Relaxed structures from a DFT study of an adlayer of RhCp on Rh(111)

They can include metastable forms and reference structures, such as a clean host or a free molecule. Learned potentials proposed many of the starting structures, and made any amorphous part.

A slab (C5H5Rh65), relaxed in rev-vdW-DF2 with the first 32 atoms held:
75
Lattice="10.7803 0 0 -5.3901 9.336 0 0 0 25" pbc="T T F"
Rh 0 1.556 6
Rh 2.695 1.556 6
Rh 5.39 1.556 6
Rh 8.085 1.556 6
Rh -1.347 3.89 6
Rh 1.347 3.89 6
Rh 4.043 3.89 6
Rh 6.738 3.89 6
Rh -2.695 6.224 6
Rh 0 6.224 6
Rh 2.695 6.224 6
Rh 5.39 6.224 6
Rh -4.043 8.558 6
Rh -1.348 8.558 6
Rh 1.348 8.558 6
Rh 4.043 8.558 6
Rh 1.347 0.778 8.2
Rh 4.043 0.778 8.2
Rh 6.738 0.778 8.2
Rh 9.433 0.778 8.2
Rh 0 3.112 8.2
Rh 2.695 3.112 8.2
Rh 5.39 3.112 8.2
Rh 8.085 3.112 8.2
Rh -1.347 5.446 8.2
Rh 1.347 5.446 8.2
Rh 4.043 5.446 8.2
Rh 6.738 5.446 8.2
Rh -2.695 7.78 8.2
Rh 0 7.78 8.2
Rh 2.695 7.78 8.2
Rh 5.39 7.78 8.2
Rh 2.69 0.003 10.366
Rh 5.386 0.003 10.366
Rh 8.09 0.008 10.376
Rh 10.768 0.006 10.368
Rh 1.336 2.341 10.368
Rh 4.038 2.337 10.37
Rh 6.741 2.341 10.369
Rh 9.427 2.337 10.371
Rh -0.004 4.66 10.376
Rh 2.687 4.669 10.369
Rh 5.389 4.669 10.369
Rh 8.08 4.662 10.368
Rh -1.352 7.004 10.366
Rh 1.342 7.006 10.368
Rh 4.038 7.009 10.369
Rh 6.732 7.005 10.369
Rh 2.698 1.563 12.538
Rh 5.379 1.559 12.537
Rh 1.35 3.897 12.545
Rh 4.033 3.895 12.537
Rh 6.716 3.903 12.54
Rh -2.704 6.233 12.536
Rh -0.004 6.233 12.539
Rh 2.691 6.226 12.536
Rh 5.381 6.23 12.537
Rh -4.048 8.552 12.538
Rh -1.352 8.561 12.535
Rh 1.338 8.558 12.539
Rh 4.038 8.552 12.544
Rh 0.07 1.515 12.551
Rh 8.015 1.528 12.557
Rh -1.359 3.968 12.555
Rh -1.333 2.332 14.481
H 8.299 0.342 16.308
H 0.216 0.613 16.284
C 8.847 1.281 16.328
C -0.508 1.424 16.315
C 8.27 2.594 16.335
C -0.201 2.824 16.317
H 7.208 2.824 16.32
H 0.793 3.261 16.286
C -1.44 3.545 16.32
H -1.548 4.627 16.294

A slab (C5H5Rh65), relaxed in rev-vdW-DF2 with the first 32 atoms held:
75
Lattice="10.7803 0 0 -5.3901 9.336 0 0 0 25" pbc="T T F"
Rh 0 1.556 6
Rh 2.695 1.556 6
Rh 5.39 1.556 6
Rh 8.085 1.556 6
Rh -1.347 3.89 6
Rh 1.347 3.89 6
Rh 4.043 3.89 6
Rh 6.738 3.89 6
Rh -2.695 6.224 6
Rh 0 6.224 6
Rh 2.695 6.224 6
Rh 5.39 6.224 6
Rh -4.043 8.558 6
Rh -1.348 8.558 6
Rh 1.348 8.558 6
Rh 4.043 8.558 6
Rh 1.347 0.778 8.2
Rh 4.043 0.778 8.2
Rh 6.738 0.778 8.2
Rh 9.433 0.778 8.2
Rh 0 3.112 8.2
Rh 2.695 3.112 8.2
Rh 5.39 3.112 8.2
Rh 8.085 3.112 8.2
Rh -1.347 5.446 8.2
Rh 1.347 5.446 8.2
Rh 4.043 5.446 8.2
Rh 6.738 5.446 8.2
Rh -2.695 7.78 8.2
Rh 0 7.78 8.2
Rh 2.695 7.78 8.2
Rh 5.39 7.78 8.2
Rh 2.679 0.009 10.348
Rh 8.089 0.008 10.349
Rh -0.005 4.66 10.349
Rh 10.775 0.003 10.369
Rh 1.342 2.337 10.369
Rh 4.041 2.334 10.371
Rh 6.73 2.335 10.372
Rh 9.428 2.337 10.368
Rh -2.7 4.675 10.372
Rh 2.689 4.674 10.371
Rh 5.384 4.672 10.366
Rh -4.043 7.003 10.371
Rh -1.347 7.009 10.377
Rh 1.337 7.008 10.376
Rh 4.034 7.005 10.371
Rh -0.006 9.332 10.378
Rh -0.008 1.56 12.537
Rh 2.69 1.554 12.53
Rh 8.076 1.554 12.53
Rh -1.35 3.899 12.53
Rh 1.335 3.899 12.531
Rh 4.036 3.894 12.535
Rh 6.732 3.893 12.536
Rh 5.383 6.228 12.535
Rh -4.043 8.563 12.53
Rh 4.028 8.564 12.531
Rh 5.381 1.569 12.55
Rh -2.711 6.225 12.55
Rh -0.003 6.218 12.572
Rh 2.696 6.224 12.55
Rh -1.367 8.569 12.575
Rh 1.35 8.563 12.573
Rh -0.022 7.792 14.584
H 6.993 0.09 16.385
H 4.311 0.484 16.416
H -0.343 5.497 16.369
C -0.185 6.572 16.404
H 2.06 6.753 16.375
C 1.086 7.235 16.409
H -2.283 7.39 16.409
C -1.211 7.573 16.426
C 0.843 8.649 16.413
C -0.575 8.858 16.429

A slab (C5H5Rh65), relaxed in rev-vdW-DF2 with the first 32 atoms held:
75
Lattice="10.7803 0 0 -5.3901 9.336 0 0 0 25" pbc="T T F"
Rh 0 1.556 6
Rh 2.695 1.556 6
Rh 5.39 1.556 6
Rh 8.085 1.556 6
Rh -1.347 3.89 6
Rh 1.347 3.89 6
Rh 4.043 3.89 6
Rh 6.738 3.89 6
Rh -2.695 6.224 6
Rh 0 6.224 6
Rh 2.695 6.224 6
Rh 5.39 6.224 6
Rh -4.043 8.558 6
Rh -1.348 8.558 6
Rh 1.348 8.558 6
Rh 4.043 8.558 6
Rh 1.347 0.778 8.2
Rh 4.043 0.778 8.2
Rh 6.738 0.778 8.2
Rh 9.433 0.778 8.2
Rh 0 3.112 8.2
Rh 2.695 3.112 8.2
Rh 5.39 3.112 8.2
Rh 8.085 3.112 8.2
Rh -1.347 5.446 8.2
Rh 1.347 5.446 8.2
Rh 4.043 5.446 8.2
Rh 6.738 5.446 8.2
Rh -2.695 7.78 8.2
Rh 0 7.78 8.2
Rh 2.695 7.78 8.2
Rh 5.39 7.78 8.2
Rh 0.004 0.008 10.35
Rh 5.374 0.009 10.347
Rh 2.69 4.66 10.35
Rh 2.689 0.003 10.369
Rh 1.343 2.337 10.368
Rh 4.037 2.337 10.369
Rh 6.736 2.334 10.371
Rh 9.425 2.335 10.372
Rh -0.005 4.675 10.372
Rh 5.384 4.674 10.371
Rh 8.079 4.672 10.366
Rh -1.348 7.003 10.371
Rh 1.348 7.009 10.377
Rh 4.032 7.008 10.376
Rh 6.729 7.005 10.371
Rh 2.689 9.332 10.378
Rh -0.009 1.554 12.53
Rh 2.687 1.56 12.537
Rh 5.385 1.554 12.529
Rh -1.353 3.893 12.536
Rh 1.345 3.899 12.53
Rh 4.03 3.899 12.531
Rh 6.731 3.894 12.535
Rh -2.702 6.228 12.535
Rh 5.392 6.223 12.549
Rh -4.057 8.564 12.531
Rh -1.349 8.564 12.529
Rh 8.076 1.569 12.551
Rh -0.016 6.225 12.55
Rh 2.693 6.22 12.573
Rh 1.326 8.57 12.573
Rh 4.046 8.562 12.573
Rh 2.664 7.797 14.584
H 8.1 0.765 16.4
H 1.295 5.947 16.396
H 4.007 5.909 16.381
C 1.946 6.818 16.419
C 3.381 6.797 16.411
C 1.523 8.187 16.42
C 3.841 8.154 16.406
H 0.494 8.537 16.401
H 4.879 8.475 16.372
C 2.694 9.015 16.422

A slab (C5H5Rh65), relaxed in rev-vdW-DF2 with the first 32 atoms held:
75
Lattice="10.7803 0 0 -5.3901 9.336 0 0 0 25" pbc="T T F"
Rh 0 1.556 6
Rh 2.695 1.556 6
Rh 5.39 1.556 6
Rh 8.085 1.556 6
Rh -1.347 3.89 6
Rh 1.347 3.89 6
Rh 4.043 3.89 6
Rh 6.738 3.89 6
Rh -2.695 6.224 6
Rh 0 6.224 6
Rh 2.695 6.224 6
Rh 5.39 6.224 6
Rh -4.043 8.558 6
Rh -1.348 8.558 6
Rh 1.348 8.558 6
Rh 4.043 8.558 6
Rh 1.347 0.778 8.2
Rh 4.043 0.778 8.2
Rh 6.738 0.778 8.2
Rh 9.433 0.778 8.2
Rh 0 3.112 8.2
Rh 2.695 3.112 8.2
Rh 5.39 3.112 8.2
Rh 8.085 3.112 8.2
Rh -1.347 5.446 8.2
Rh 1.347 5.446 8.2
Rh 4.043 5.446 8.2
Rh 6.738 5.446 8.2
Rh -2.695 7.78 8.2
Rh 0 7.78 8.2
Rh 2.695 7.78 8.2
Rh 5.39 7.78 8.2
Rh 2.694 0.001 10.369
Rh 10.772 0.001 10.369
Rh 1.343 2.341 10.369
Rh 4.037 2.337 10.37
Rh 6.733 2.336 10.366
Rh 9.427 2.337 10.368
Rh 0.005 4.675 10.376
Rh 2.683 4.675 10.369
Rh 5.385 4.671 10.366
Rh 8.081 4.671 10.366
Rh -1.345 7.01 10.368
Rh 1.342 7.005 10.371
Rh 4.031 7.009 10.368
Rh 6.733 7.005 10.369
Rh -0.005 9.33 10.368
Rh 2.691 9.328 10.376
Rh -0.004 1.558 12.536
Rh 2.686 1.562 12.537
Rh 5.382 1.564 12.537
Rh 8.08 1.564 12.539
Rh -1.358 3.89 12.539
Rh 1.343 3.885 12.544
Rh 4.037 3.884 12.538
Rh 6.733 3.892 12.535
Rh -2.707 6.227 12.536
Rh 5.393 6.231 12.538
Rh -4.053 8.563 12.537
Rh -1.369 8.57 12.54
Rh 4.045 8.565 12.544
Rh -0.073 6.195 12.555
Rh 2.765 6.184 12.551
Rh 1.337 8.633 12.556
Rh 1.355 6.993 14.481
H 1.441 4.677 16.291
C 1.402 5.763 16.32
H -0.807 6.193 16.294
H 3.575 6.35 16.286
C 0.214 6.566 16.32
C 2.53 6.648 16.316
C 0.606 7.943 16.332
C 2.04 7.994 16.327
H -0.064 8.799 16.314
H 2.646 8.896 16.306

A slab (C10H10Rh66), relaxed in rev-vdW-DF2 with the first 32 atoms held:
86
Lattice="10.7803 0 0 -5.3901 9.336 0 0 0 25" pbc="T T F"
Rh 0 1.556 6
Rh 2.695 1.556 6
Rh 5.39 1.556 6
Rh 8.085 1.556 6
Rh -1.347 3.89 6
Rh 1.347 3.89 6
Rh 4.043 3.89 6
Rh 6.738 3.89 6
Rh -2.695 6.224 6
Rh 0 6.224 6
Rh 2.695 6.224 6
Rh 5.39 6.224 6
Rh -4.043 8.558 6
Rh -1.348 8.558 6
Rh 1.348 8.558 6
Rh 4.043 8.558 6
Rh 1.347 0.778 8.2
Rh 4.043 0.778 8.2
Rh 6.738 0.778 8.2
Rh 9.433 0.778 8.2
Rh 0 3.112 8.2
Rh 2.695 3.112 8.2
Rh 5.39 3.112 8.2
Rh 8.085 3.112 8.2
Rh -1.347 5.446 8.2
Rh 1.347 5.446 8.2
Rh 4.043 5.446 8.2
Rh 6.738 5.446 8.2
Rh -2.695 7.78 8.2
Rh 0 7.78 8.2
Rh 2.695 7.78 8.2
Rh 5.39 7.78 8.2
Rh 2.695 0 10.372
Rh 10.769 0.004 10.366
Rh -1.35 2.346 10.372
Rh 1.341 2.346 10.367
Rh 4.037 2.336 10.367
Rh 6.731 2.338 10.361
Rh -2.689 4.672 10.377
Rh 0.007 4.679 10.379
Rh 2.681 4.672 10.372
Rh 5.384 4.671 10.367
Rh -4.041 7.002 10.373
Rh -1.343 6.999 10.381
Rh 1.345 6.992 10.373
Rh 4.03 7.001 10.367
Rh -0.001 9.329 10.373
Rh 2.682 9.332 10.371
Rh 0 1.548 12.522
Rh 2.686 1.565 12.539
Rh 5.387 1.564 12.53
Rh 8.074 1.565 12.518
Rh -1.355 3.9 12.538
Rh 4.043 3.888 12.541
Rh 6.73 3.89 12.531
Rh -2.718 6.24 12.543
Rh 5.386 6.226 12.538
Rh -4.055 8.567 12.537
Rh -1.376 8.578 12.541
Rh 1.331 8.569 12.538
Rh 4.047 8.566 12.527
Rh 1.378 3.884 12.598
Rh 2.729 6.187 12.57
Rh -0.042 6.271 12.649
Rh 0.019 4.674 14.667
Rh 1.498 6.991 14.654
H 8.749 2.471 14.964
H 3.739 8.94 14.995
H 6.601 0.531 15.346
C -1.375 3.12 15.543
C 2.945 8.443 15.558
H 0.53 1.934 15.667
C 1.61 8.939 15.752
C -0.031 2.827 15.932
H -2.672 4.918 15.915
C -1.722 4.411 16.064
C 3.059 7.198 16.247
H 3.941 6.563 16.275
C 0.912 8.018 16.59
C 0.452 3.928 16.704
C -0.606 4.901 16.8
C 1.808 6.944 16.89
H -0.116 8.123 16.925
H 1.439 3.986 17.153
H -0.585 5.835 17.349
H 1.605 6.101 17.54

A slab (C10H10Rh66), relaxed in rev-vdW-DF2 with the first 32 atoms held:
86
Lattice="10.7803 0 0 -5.3901 9.336 0 0 0 25" pbc="T T F"
Rh 0 1.556 6
Rh 2.695 1.556 6
Rh 5.39 1.556 6
Rh 8.085 1.556 6
Rh -1.347 3.89 6
Rh 1.347 3.89 6
Rh 4.043 3.89 6
Rh 6.738 3.89 6
Rh -2.695 6.224 6
Rh 0 6.224 6
Rh 2.695 6.224 6
Rh 5.39 6.224 6
Rh -4.043 8.558 6
Rh -1.348 8.558 6
Rh 1.348 8.558 6
Rh 4.043 8.558 6
Rh 1.347 0.778 8.2
Rh 4.043 0.778 8.2
Rh 6.738 0.778 8.2
Rh 9.433 0.778 8.2
Rh 0 3.112 8.2
Rh 2.695 3.112 8.2
Rh 5.39 3.112 8.2
Rh 8.085 3.112 8.2
Rh -1.347 5.446 8.2
Rh 1.347 5.446 8.2
Rh 4.043 5.446 8.2
Rh 6.738 5.446 8.2
Rh -2.695 7.78 8.2
Rh 0 7.78 8.2
Rh 2.695 7.78 8.2
Rh 5.39 7.78 8.2
Rh 0 0 10.37
Rh 2.694 0.002 10.371
Rh 5.381 0.001 10.393
Rh 8.085 0.008 10.357
Rh 1.345 2.333 10.368
Rh 4.051 2.325 10.377
Rh 6.738 2.336 10.362
Rh 9.426 2.335 10.367
Rh -0.006 4.674 10.368
Rh 2.694 4.671 10.365
Rh 5.385 4.668 10.366
Rh 8.079 4.673 10.371
Rh -1.351 7.004 10.369
Rh 1.338 7.02 10.372
Rh 4.035 7.005 10.368
Rh 6.734 7.003 10.37
Rh -0.016 1.558 12.532
Rh 2.684 1.551 12.534
Rh 8.062 1.553 12.532
Rh -1.357 3.89 12.531
Rh 1.332 3.892 12.511
Rh 4.033 3.907 12.531
Rh 6.724 3.88 12.537
Rh -2.721 6.219 12.544
Rh -0.018 6.234 12.538
Rh 2.696 6.222 12.534
Rh 5.381 6.224 12.535
Rh -4.065 8.553 12.547
Rh 4.027 8.564 12.533
Rh 5.38 1.563 12.608
Rh 1.356 8.566 12.584
Rh -1.378 8.537 12.653
Rh 4.01 0.782 14.689
Rh 0.094 7.796 14.682
H 1.923 2.94 14.974
H 2.281 5.785 15.006
H -0.27 4.935 15.376
C 2.595 2.312 15.557
C 1.508 6.306 15.574
H 4.478 3.537 15.653
C 0.16 5.851 15.778
C 3.936 2.635 15.932
H 1.335 0.494 15.963
C 2.277 1.022 16.096
C 1.663 7.548 16.26
H 2.564 8.157 16.278
C -0.504 6.795 16.618
C 4.446 1.554 16.718
C 3.409 0.563 16.829
C 0.427 7.843 16.911
H -1.533 6.72 16.961
H 5.437 1.518 17.16
H -1.939 8.973 17.39
H 0.252 8.696 17.554

A slab (C10H10Rh66), relaxed in rev-vdW-DF2 with the first 32 atoms held:
86
Lattice="10.7803 0 0 -5.3901 9.336 0 0 0 25" pbc="T T F"
Rh 0 1.556 6
Rh 2.695 1.556 6
Rh 5.39 1.556 6
Rh 8.085 1.556 6
Rh -1.347 3.89 6
Rh 1.347 3.89 6
Rh 4.043 3.89 6
Rh 6.738 3.89 6
Rh -2.695 6.224 6
Rh 0 6.224 6
Rh 2.695 6.224 6
Rh 5.39 6.224 6
Rh -4.043 8.558 6
Rh -1.348 8.558 6
Rh 1.348 8.558 6
Rh 4.043 8.558 6
Rh 1.347 0.778 8.2
Rh 4.043 0.778 8.2
Rh 6.738 0.778 8.2
Rh 9.433 0.778 8.2
Rh 0 3.112 8.2
Rh 2.695 3.112 8.2
Rh 5.39 3.112 8.2
Rh 8.085 3.112 8.2
Rh -1.347 5.446 8.2
Rh 1.347 5.446 8.2
Rh 4.043 5.446 8.2
Rh 6.738 5.446 8.2
Rh -2.695 7.78 8.2
Rh 0 7.78 8.2
Rh 2.695 7.78 8.2
Rh 5.39 7.78 8.2
Rh 0 0.001 10.37
Rh 2.693 0.003 10.371
Rh 5.381 0.001 10.393
Rh 8.084 0.008 10.357
Rh 1.345 2.334 10.368
Rh 4.051 2.326 10.377
Rh 6.737 2.336 10.362
Rh 9.425 2.336 10.367
Rh -0.007 4.675 10.368
Rh 2.693 4.672 10.364
Rh 5.385 4.669 10.366
Rh 8.079 4.673 10.371
Rh -1.351 7.005 10.37
Rh 1.338 7.02 10.372
Rh 4.035 7.005 10.367
Rh 6.734 7.004 10.37
Rh -0.018 1.559 12.531
Rh 2.682 1.552 12.533
Rh 8.062 1.554 12.533
Rh -1.357 3.891 12.532
Rh 1.33 3.895 12.511
Rh 4.032 3.908 12.53
Rh 6.724 3.881 12.537
Rh -2.721 6.22 12.544
Rh -0.018 6.236 12.539
Rh 2.696 6.223 12.533
Rh 5.381 6.224 12.535
Rh -4.066 8.554 12.547
Rh 4.026 8.564 12.533
Rh 5.379 1.563 12.608
Rh 1.356 8.565 12.586
Rh -1.382 8.542 12.653
Rh 4.01 0.797 14.692
Rh 0.078 7.803 14.68
H 1.815 2.848 14.957
H 2.11 5.632 15.012
C 2.541 2.283 15.541
H 4.358 3.61 15.516
H -0.486 5.012 15.496
C 1.404 6.234 15.585
C 0.031 5.902 15.849
C 3.876 2.694 15.853
H 1.393 0.428 16.082
C 2.309 1.009 16.154
C 1.685 7.486 16.211
H 2.631 8.02 16.169
C 4.468 1.681 16.671
C -0.523 6.931 16.667
C 3.488 0.648 16.867
C 0.499 7.913 16.883
H -1.542 6.95 17.045
H 5.474 1.713 17.081
H 0.417 8.812 17.482
H -1.792 9.097 17.48

A slab (C10H10Rh66), relaxed in rev-vdW-DF2 with the first 32 atoms held:
86
Lattice="10.7803 0 0 -5.3901 9.336 0 0 0 25" pbc="T T F"
Rh 0 1.556 6
Rh 2.695 1.556 6
Rh 5.39 1.556 6
Rh 8.085 1.556 6
Rh -1.347 3.89 6
Rh 1.347 3.89 6
Rh 4.043 3.89 6
Rh 6.738 3.89 6
Rh -2.695 6.224 6
Rh 0 6.224 6
Rh 2.695 6.224 6
Rh 5.39 6.224 6
Rh -4.043 8.558 6
Rh -1.348 8.558 6
Rh 1.348 8.558 6
Rh 4.043 8.558 6
Rh 1.347 0.778 8.2
Rh 4.043 0.778 8.2
Rh 6.738 0.778 8.2
Rh 9.433 0.778 8.2
Rh 0 3.112 8.2
Rh 2.695 3.112 8.2
Rh 5.39 3.112 8.2
Rh 8.085 3.112 8.2
Rh -1.347 5.446 8.2
Rh 1.347 5.446 8.2
Rh 4.043 5.446 8.2
Rh 6.738 5.446 8.2
Rh -2.695 7.78 8.2
Rh 0 7.78 8.2
Rh 2.695 7.78 8.2
Rh 5.39 7.78 8.2
Rh 2.69 0.004 10.368
Rh 5.381 0.001 10.393
Rh 8.082 0.006 10.362
Rh 10.778 -0.001 10.37
Rh 1.345 2.333 10.366
Rh 4.05 2.325 10.373
Rh 6.741 2.338 10.357
Rh 9.426 2.334 10.367
Rh -2.699 4.675 10.371
Rh -0.006 4.675 10.369
Rh 2.693 4.672 10.365
Rh 5.383 4.668 10.368
Rh -1.35 7.008 10.372
Rh 1.339 7.02 10.376
Rh 4.036 7.006 10.366
Rh 6.734 7.003 10.37
Rh 2.683 1.548 12.539
Rh -0.015 1.558 12.532
Rh 8.064 1.551 12.532
Rh -1.357 3.888 12.532
Rh 1.334 3.887 12.51
Rh 4.033 3.903 12.533
Rh 6.729 3.882 12.535
Rh -2.719 6.221 12.545
Rh -0.014 6.233 12.534
Rh 2.7 6.22 12.532
Rh 5.382 6.224 12.536
Rh -4.068 8.553 12.545
Rh 4.024 8.56 12.536
Rh 5.396 1.562 12.584
Rh 1.349 8.552 12.61
Rh -1.391 8.559 12.653
Rh 4.088 0.885 14.681
Rh -0.035 7.779 14.69
H 3.462 3.783 15.02
H 0.822 4.898 14.965
H 1.434 2.013 15.369
C 3.516 2.849 15.584
C 0.602 5.789 15.55
H 2.592 6.827 15.663
C 2.439 1.917 15.776
H -1.603 5.584 15.94
C 1.539 6.796 15.936
C -0.682 6.144 16.082
C 4.662 2.35 16.274
H 5.643 2.818 16.302
C 2.912 0.86 16.612
C 0.843 7.766 16.723
C -0.53 7.351 16.824
H 2.324 0.009 16.945
C 4.285 1.131 16.915
H 1.297 8.645 17.173
H -1.32 7.841 17.382
H 4.928 0.544 17.559

A slab (C15H15Rh67), relaxed in rev-vdW-DF2 with the first 32 atoms held:
97
Lattice="10.7803 0 0 -5.3901 9.336 0 0 0 25" pbc="T T F"
Rh 0 1.556 6
Rh 2.695 1.556 6
Rh 5.39 1.556 6
Rh 8.085 1.556 6
Rh -1.347 3.89 6
Rh 1.347 3.89 6
Rh 4.043 3.89 6
Rh 6.738 3.89 6
Rh -2.695 6.224 6
Rh 0 6.224 6
Rh 2.695 6.224 6
Rh 5.39 6.224 6
Rh -4.043 8.558 6
Rh -1.348 8.558 6
Rh 1.348 8.558 6
Rh 4.043 8.558 6
Rh 1.347 0.778 8.2
Rh 4.043 0.778 8.2
Rh 6.738 0.778 8.2
Rh 9.433 0.778 8.2
Rh 0 3.112 8.2
Rh 2.695 3.112 8.2
Rh 5.39 3.112 8.2
Rh 8.085 3.112 8.2
Rh -1.347 5.446 8.2
Rh 1.347 5.446 8.2
Rh 4.043 5.446 8.2
Rh 6.738 5.446 8.2
Rh -2.695 7.78 8.2
Rh 0 7.78 8.2
Rh 2.695 7.78 8.2
Rh 5.39 7.78 8.2
Rh 0.006 0 10.372
Rh 5.38 0.001 10.383
Rh 8.079 0.001 10.372
Rh 1.348 2.333 10.37
Rh 4.039 2.327 10.37
Rh 6.728 2.33 10.374
Rh 9.43 2.336 10.371
Rh -2.698 4.674 10.372
Rh -0.006 4.678 10.374
Rh 2.693 4.669 10.362
Rh 5.387 4.672 10.362
Rh -4.038 7.008 10.371
Rh -1.351 7.011 10.383
Rh 1.335 7.01 10.368
Rh 4.036 7.003 10.362
Rh -2.695 9.335 10.382
Rh -0.009 1.559 12.537
Rh 8.08 1.56 12.537
Rh -1.351 3.892 12.536
Rh 1.331 3.891 12.521
Rh 4.035 3.901 12.517
Rh 6.742 3.884 12.519
Rh 2.696 6.224 12.518
Rh 5.376 6.225 12.516
Rh 4.041 8.572 12.52
Rh 2.671 1.567 12.563
Rh 5.382 1.561 12.577
Rh -2.698 6.212 12.558
Rh 0.001 6.226 12.579
Rh -4.052 8.56 12.582
Rh -1.352 8.561 12.61
Rh 1.357 8.569 12.56
Rh 3.973 0.801 14.773
H 4.644 3.797 14.816
H 2.283 5.742 14.811
H 5.156 6.813 14.818
Rh -2.697 7.735 14.773
Rh 0.023 7.827 14.772
H 2.049 3.124 15.229
H 7.038 4.901 15.22
H 3.004 8.326 15.213
C 4.28 2.977 15.444
C 1.759 6.469 15.439
C 6.048 6.906 15.445
C 2.913 2.641 15.682
C 7.024 5.889 15.676
C 2.155 7.822 15.671
C 5.101 2.089 16.205
H 6.188 2.108 16.229
H 0.054 5.257 16.236
C 0.582 6.207 16.206
C -4.373 8.058 16.21
H -4.934 8.989 16.24
C 2.883 1.566 16.614
C -2.809 6.399 16.609
C 1.242 8.39 16.603
C 4.231 1.225 16.95
C 0.273 7.396 16.946
H 6.695 0.06 17.006
H 1.984 1.116 17.021
H -1.968 5.844 17.012
C -3.188 7.734 16.951
H 4.537 0.478 17.674
H -0.524 7.508 17.674
H -2.693 8.37 17.678

A slab (C15H15Rh67), relaxed in rev-vdW-DF2 with the first 32 atoms held:
97
Lattice="10.7803 0 0 -5.3901 9.336 0 0 0 25" pbc="T T F"
Rh 0 1.556 6
Rh 2.695 1.556 6
Rh 5.39 1.556 6
Rh 8.085 1.556 6
Rh -1.347 3.89 6
Rh 1.347 3.89 6
Rh 4.043 3.89 6
Rh 6.738 3.89 6
Rh -2.695 6.224 6
Rh 0 6.224 6
Rh 2.695 6.224 6
Rh 5.39 6.224 6
Rh -4.043 8.558 6
Rh -1.348 8.558 6
Rh 1.348 8.558 6
Rh 4.043 8.558 6
Rh 1.347 0.778 8.2
Rh 4.043 0.778 8.2
Rh 6.738 0.778 8.2
Rh 9.433 0.778 8.2
Rh 0 3.112 8.2
Rh 2.695 3.112 8.2
Rh 5.39 3.112 8.2
Rh 8.085 3.112 8.2
Rh -1.347 5.446 8.2
Rh 1.347 5.446 8.2
Rh 4.043 5.446 8.2
Rh 6.738 5.446 8.2
Rh -2.695 7.78 8.2
Rh 0 7.78 8.2
Rh 2.695 7.78 8.2
Rh 5.39 7.78 8.2
Rh 5.386 0.003 10.379
Rh 1.345 2.333 10.363
Rh 4.043 2.333 10.373
Rh 6.722 2.336 10.379
Rh 9.424 2.333 10.366
Rh -0.008 4.677 10.367
Rh 2.697 4.673 10.358
Rh 5.387 4.683 10.375
Rh 8.076 4.675 10.365
Rh -1.354 7.008 10.379
Rh 1.341 7.013 10.37
Rh 4.047 6.999 10.378
Rh 6.728 6.999 10.387
Rh -5.386 9.329 10.369
Rh -2.697 9.332 10.377
Rh 2.691 9.331 10.371
Rh -0.013 1.566 12.53
Rh 2.673 1.58 12.549
Rh 8.072 1.553 12.535
Rh -1.347 3.886 12.527
Rh 1.33 3.894 12.512
Rh 4.03 3.912 12.514
Rh 6.739 3.868 12.514
Rh 2.698 6.223 12.52
Rh 4.026 8.58 12.522
Rh 5.37 1.56 12.59
Rh -2.693 6.189 12.552
Rh 0.011 6.221 12.566
Rh -4.061 8.579 12.565
Rh -1.365 8.553 12.602
Rh 1.349 8.565 12.577
Rh 5.402 6.255 12.693
Rh -2.682 7.739 14.688
Rh 3.907 0.755 14.765
C 5.684 6.394 14.818
Rh -0.002 7.795 14.753
H 2.147 5.663 14.881
H 4.669 5.951 14.907
H 4.705 3.676 15.001
H 7.022 4.562 15.002
H 2.045 3.154 15.079
C 6.831 5.602 15.28
H 5.247 8.56 15.368
C 1.595 6.361 15.514
C 5.916 7.705 15.471
H 2.896 8.19 15.513
C 2.824 2.607 15.61
C 4.225 2.879 15.567
C 2 7.684 15.864
H -0.226 5.168 16.058
C 0.337 6.094 16.145
C -3.241 6.292 16.291
C 4.893 1.92 16.389
C 2.62 1.482 16.461
C -3.854 7.582 16.471
H 5.965 1.888 16.562
H 1.652 1.05 16.697
C 1.013 8.228 16.736
H -2.447 5.864 16.898
C -0.013 7.247 16.921
C 3.894 1.061 16.962
H 1.056 9.206 17.202
H -3.642 8.282 17.276
H -0.884 7.349 17.561
H 4.065 0.262 17.676
